Relaxed crystal structures

CaCo3O4 (Pmn21), relaxed in r2SCAN+U:
{"group": "Pmn2_1", "cell": {"a": 6.811, "b": 5.863, "c": 5.245}, "sites": [["Ca", "2a", 0, 0.8383, 0], ["Co", "2a", 0, 0.1828, 0.5155], ["Co", "4b", 0.2528, 0.3374, 0.0113], ["O", "2a", 0, 0.8452, 0.4416], ["O", "2a", 0, 0.2059, 0.892], ["O", "4b", 0.23, 0.3475, 0.3874]]}

CaCo4O5 (Pbcn), relaxed in r2SCAN+U:
{"group": "Pbcn", "cell": {"a": 17.188, "b": 5.834, "c": 5.095}, "sites": [["Ca", "4c", 0, 0.1892, 0.25], ["Co", "8d", 0.1082, 0.6685, 0.2917], ["Co", "8d", 0.206, 0.1703, 0.2939], ["O", "4c", 0, 0.8015, 0.25], ["O", "8d", 0.1151, 0.3483, 0.1822], ["O", "8d", 0.2003, 0.8445, 0.1822]]}

CaCo4O5 (C2/c), relaxed in r2SCAN+U:
{"group": "C2/c", "cell": {"a": 17.218, "b": 5.839, "c": 5.159, "beta": 90.49}, "sites": [["Ca", "4e", 0, 0.1892, 0.25], ["Co", "8f", 0.1077, 0.6687, 0.2971], ["Co", "8f", 0.2031, 0.1677, 0.2977], ["O", "4e", 0, 0.8028, 0.25], ["O", "8f", 0.1147, 0.3498, 0.1807], ["O", "8f", 0.1981, 0.8477, 0.1877]]}

CaCo3O4 (Pnma), relaxed in r2SCAN+U:
{"group": "Pnma", "cell": {"a": 11.884, "b": 6.949, "c": 5.043}, "sites": [["Ca", "4c", 0.0814, 0.25, 0.26], ["Co", "4c", 0.0914, 0.75, 0.2894], ["Co", "8d", 0.1686, 1.0017, 0.7881], ["O", "4c", 0.0788, 0.25, 0.7411], ["O", "4c", 0.1046, 0.75, 0.6866], ["O", "8d", 0.1735, 0.9794, 0.1809]]}

CaCo4O5 (Cmc21), relaxed in r2SCAN+U:
{"group": "Cmc2_1", "cell": {"a": 3.378, "b": 29.056, "c": 5.23}, "sites": [["Ca", "4a", 0, 0.1318, 0.505], ["Co", "4a", 0, 0.5276, 0.5042], ["Co", "4a", 0, 0.0651, 0.0117], ["Co", "4a", 0, 0.6681, 0.0204], ["Co", "4a", 0, 0.7377, 0.5101], ["O", "4a", 0, 0.5369, 0.8817], ["O", "4a", 0, 0.0572, 0.387], ["O", "4a", 0, 0.1326, 0.9408], ["O", "4a", 0, 0.6741, 0.3944], ["O", "4a", 0, 0.7317, 0.8936]]}

CaCo4O5 (Pna21), relaxed in r2SCAN+U:
{"group": "Pna2_1", "cell": {"a": 5.725, "b": 17.08, "c": 5.233}, "sites": [["Ca", "4a", 0.1683, 0.1913, 0.99], ["Co", "4a", 0.6688, 0.0894, -0.0009], ["Co", "4a", 0.1682, 0.9914, -0.0023], ["Co", "4a", 0.6627, 0.9029, -0.0009], ["Co", "4a", 0.1803, 0.8007, 0.0109], ["O", "4a", 0.7947, 0.1903, 0.8856], ["O", "4a", 0.3468, 0.0815, 0.8735], ["O", "4a", 0.8406, 0.9955, 0.8769], ["O", "4a", 0.3354, 0.8963, 0.8776], ["O", "4a", 0.8344, 0.8023, 0.9289]]}

CaCo4O5 (Pnnm), relaxed in r2SCAN+U:
{"group": "Pnnm", "cell": {"a": 29.701, "b": 5.075, "c": 3.396}, "sites": [["Ca", "4g", 0.038, 0.2648, 0], ["Co", "4g", 0.0755, 0.7891, 0.5], ["Co", "4g", 0.1431, 0.2869, 0.5], ["Co", "4g", 0.1698, 0.7881, 0], ["Co", "4g", 0.2363, 0.2891, 0], ["O", "4g", 0.0395, 0.7285, 0], ["O", "4g", 0.0801, 0.1796, 0.5], ["O", "4g", 0.1396, 0.6809, 0.5], ["O", "4g", 0.1724, 0.1797, 0], ["O", "4g", 0.2342, 0.6815, 0]]}

CaCo4O5 (I-4), relaxed in r2SCAN+U:
{"group": "I-4", "cell": {"a": 7.379, "c": 4.699}, "sites": [["Ca", "2a", 0, 0, 0], ["Co", "8g", 0.1931, 0.4053, 1.0052], ["O", "8g", 0.1146, 0.216, 0.2784], ["O", "2d", 0, 0.5, 0.75]]}

CaCo4O5 (Pbcn), relaxed in r2SCANh:
{"group": "Pbcn", "cell": {"a": 17.069, "b": 5.789, "c": 5.086}, "sites": [["Ca", "4c", 0, 0.1905, 0.25], ["Co", "8d", 0.1086, 0.6691, 0.2902], ["Co", "8d", 0.2064, 0.171, 0.293], ["O", "4c", 0, 0.7996, 0.25], ["O", "8d", 0.1158, 0.3494, 0.1789], ["O", "8d", 0.2004, 0.8457, 0.1793]]}

CaCo4O5 (P21), relaxed in r2SCAN+U:
{"group": "P2_1", "cell": {"a": 5.821, "b": 5.233, "c": 8.896, "beta": 108.8}, "sites": [["Ca", "2a", 0.938, 0.99, 0.1989], ["Co", "2a", 0.5425, 0.0019, 0.4085], ["Co", "2a", 0.1355, 0.0041, 0.6037], ["Co", "2a", 0.7111, 0.006, 0.7878], ["Co", "2a", 0.3393, 0.003, 0], ["O", "2a", 0.059, 0.9319, 0.8041], ["O", "2a", 0.4552, 0.8835, 0.5951], ["O", "2a", 0.8669, 0.8798, 0.4219], ["O", "2a", 0.3113, 0.8849, 0.2046], ["O", "2a", 0.6443, 0.8805, 0.9774]]}
